Relaxed structures: I-42d SiO2(001) on R-3c Ga2O3(10-11)

2 cells of SiO2(001) on 2 of Ga2O3(10-11), with [010] along [1-210]; the film is strained by +2.0% and −3.8% in the plane and +0.4% along its normal. The learned potential PET-MAD placed the film on the substrate, for up to three pairs of terminations. DFT then relaxed up to 6 Å on each side of the interface, with the rest of the substrate held and the rest of the film rigid, and the same atoms of each slab alone.

The interface (36 Ga, 94 O and 20 Si atoms), relaxed in r2SCAN+rVV10:
150
Lattice="4.9855 0 0 0 9.3991 0 0 0 50.4" pbc="T T F"
O 1.039 4.528 6.856
O 3.531 9.228 6.856
Ga 2.547 3.928 7.599
Ga 0.054 8.627 7.599
O 3.785 2.564 7.707
O 1.293 7.264 7.707
Ga 2.792 0.969 8.063
Ga 0.299 5.668 8.063
O 0.962 0.725 8.347
O 3.454 5.424 8.347
O 1.707 3.15 9.162
O 4.2 7.849 9.162
Ga 0.027 2.318 9.261
Ga 2.52 7.018 9.261
O 3.581 0.952 9.826
O 1.088 5.652 9.826
Ga 2.489 4.293 10.41
Ga 4.981 8.993 10.41
O 4.247 3.575 10.601
O 1.755 8.275 10.601
O 0.776 1.322 11.068
O 3.269 6.022 11.068
Ga 2.5 0.604 11.424
Ga 0.008 5.304 11.424
O 1.485 3.942 11.945
O 3.978 8.642 11.945
Ga 0 2.582 12.319
Ga 2.493 7.282 12.319
O 3.249 1.837 12.694
O 0.756 6.537 12.694
O 4.229 4.328 13.133
O 1.736 9.028 13.133
Ga 2.493 3.583 13.508
Ga 0 8.283 13.508
O 0.98 2.238 13.941
O 3.473 6.938 13.941
Ga 2.493 0.894 14.374
Ga 0 5.593 14.374
O 4.229 0.149 14.749
O 1.736 4.848 14.749
O 3.249 2.64 15.188
O 0.756 7.339 15.188
Ga 0 1.895 15.563
Ga 2.493 6.594 15.563
O 1.513 0.55 15.996
O 4.005 5.249 15.996
Ga 2.493 3.905 16.429
Ga 0 8.604 16.429
O 0.756 3.159 16.804
O 3.249 7.859 16.804
O 4.229 0.951 17.243
O 1.736 5.65 17.243
Ga 2.493 0.206 17.618
Ga 0 4.905 17.618
O 3.473 3.561 18.051
O 0.98 8.26 18.051
Ga 0 2.216 18.484
Ga 2.493 6.915 18.484
O 1.736 1.471 18.859
O 4.229 6.17 18.859
O 0.756 3.962 19.298
O 3.249 8.661 19.298
Ga 2.498 3.251 19.693
Ga 4.982 7.899 19.655
O 3.996 1.895 20.102
O 1.533 6.557 20.117
Ga 2.493 0.541 20.505
Ga 4.98 5.233 20.532
O 0.773 9.183 20.892
O 3.256 4.459 20.969
O 4.239 6.942 21.303
O 1.69 2.267 21.364
Ga 4.964 1.512 21.716
Ga 2.517 6.194 21.784
O 3.527 0.202 22.083
O 0.953 4.882 22.172
Ga 0.128 8.181 22.498
Ga 2.387 3.446 22.709
O 1.778 7.476 22.951
O 4.102 2.672 23.051
O 0.889 0.531 23.506
O 3.218 5.197 23.476
Ga 2.629 9.049 23.634
Ga 4.961 4.398 23.7
O 4.139 7.795 23.966
O 1.314 3.182 24.231
Ga 4.959 1.765 24.634
Ga 3.437 6.454 24.919
O 3.479 0.504 25.108
O 4.785 5.276 25.477
O 4.204 2.747 25.992
O 2.716 7.543 26.184
Si 3.27 9.045 26.507
Si 4.617 4.122 26.674
O 2.071 0.467 27.214
O 1.09 3.915 27.301
O 4.589 9.024 27.463
O 3.529 4.721 27.736
Si 0.932 0.078 28.278
Si 2.054 4.558 28.399
O 1.305 5.901 28.888
O 0.643 1.388 29.168
O 1.569 8.389 29.289
O 2.137 3.57 29.668
Si 1.344 6.998 30.072
Si 1.349 2.31 30.288
O 0.003 7.234 30.943
O 2.525 6.488 31.046
O 2.538 1.569 31.121
O 0.084 2.78 31.181
Si 3.793 2.17 31.966
Si 3.793 6.869 31.966
O 4.359 0.996 32.911
O 3.232 3.346 32.91
O 4.359 5.696 32.911
O 3.232 8.045 32.91
Si 3.793 4.521 33.855
Si 3.793 9.221 33.855
O 2.545 0.349 34.742
O 0.053 3.994 34.745
O 2.545 5.048 34.742
O 0.053 8.693 34.745
Si 1.301 4.519 35.631
Si 1.301 9.219 35.631
O 0.74 0.996 36.575
O 1.867 3.346 36.576
O 0.74 5.696 36.575
O 1.867 8.045 36.576
Si 1.3 2.171 37.52
Si 1.3 6.871 37.52
O 2.562 1.701 38.415
O 2.562 6.401 38.415
O 0.091 2.642 38.471
O 0.091 7.341 38.471
Si 3.72 2.394 39.304
Si 3.72 7.093 39.304
O 3.233 3.823 39.848
O 3.233 8.523 39.848
O 3.989 1.48 40.609
O 3.989 6.179 40.609
Si 3.417 0.073 41.141
Si 3.417 4.773 41.141
O 1.949 0.194 41.815
O 1.949 4.894 41.815
O 4.466 4.183 42.213
O 4.466 8.882 42.213
Si 0.992 3.896 42.646
Si 0.992 8.595 42.646
O 1.443 2.757 43.532
O 1.443 7.457 43.532

The strained slab of I-42d SiO2(001) alone (40 O and 20 Si atoms), relaxed in r2SCAN+rVV10:
60
Lattice="4.9855 0 0 0 9.3991 0 0 0 30.72" pbc="T T F"
O 3.932 2.118 6.582
O 2.233 0.163 7.523
Si 3.632 0.925 7.697
Si 3.895 3.261 7.796
O 2.811 4.459 7.836
O 0.334 3.936 7.981
O 4.732 9.178 8.007
Si 1.171 0.042 8.737
Si 1.53 4.571 8.833
O 3.535 2.076 8.891
O 1.101 6.04 9.314
O 0.995 1.425 9.513
O 1.708 8.41 9.845
O 1.874 3.79 10.202
Si 1.347 7.022 10.58
Si 1.381 2.358 10.748
O 2.553 6.458 11.499
O 0.035 7.288 11.483
O 2.523 1.638 11.628
O 0.041 2.689 11.58
Si 3.798 2.167 12.457
Si 3.798 6.866 12.457
O 4.364 0.993 13.402
O 3.237 3.343 13.401
O 4.364 5.693 13.402
O 3.237 8.043 13.401
Si 3.797 4.518 14.346
Si 3.797 9.218 14.346
O 2.55 0.346 15.233
O 0.057 3.991 15.236
O 2.55 5.046 15.233
O 0.057 8.691 15.236
Si 1.305 4.517 16.122
Si 1.305 9.216 16.122
O 0.744 0.993 17.066
O 1.871 3.343 17.067
O 0.744 5.693 17.066
O 1.871 8.043 17.067
Si 1.304 2.168 18.011
Si 1.304 6.868 18.011
O 2.567 1.698 18.906
O 2.567 6.398 18.906
O 0.095 2.639 18.962
O 0.095 7.338 18.962
Si 3.725 2.391 19.795
Si 3.725 7.091 19.795
O 3.237 3.821 20.339
O 3.237 8.52 20.339
O 3.994 1.477 21.101
O 3.994 6.176 21.101
Si 3.421 0.07 21.632
Si 3.421 4.77 21.632
O 1.953 0.192 22.306
O 1.953 4.891 22.306
O 4.471 4.18 22.704
O 4.471 8.88 22.704
Si 0.996 3.893 23.137
Si 0.996 8.593 23.137
O 1.448 2.754 24.023
O 1.448 7.454 24.023
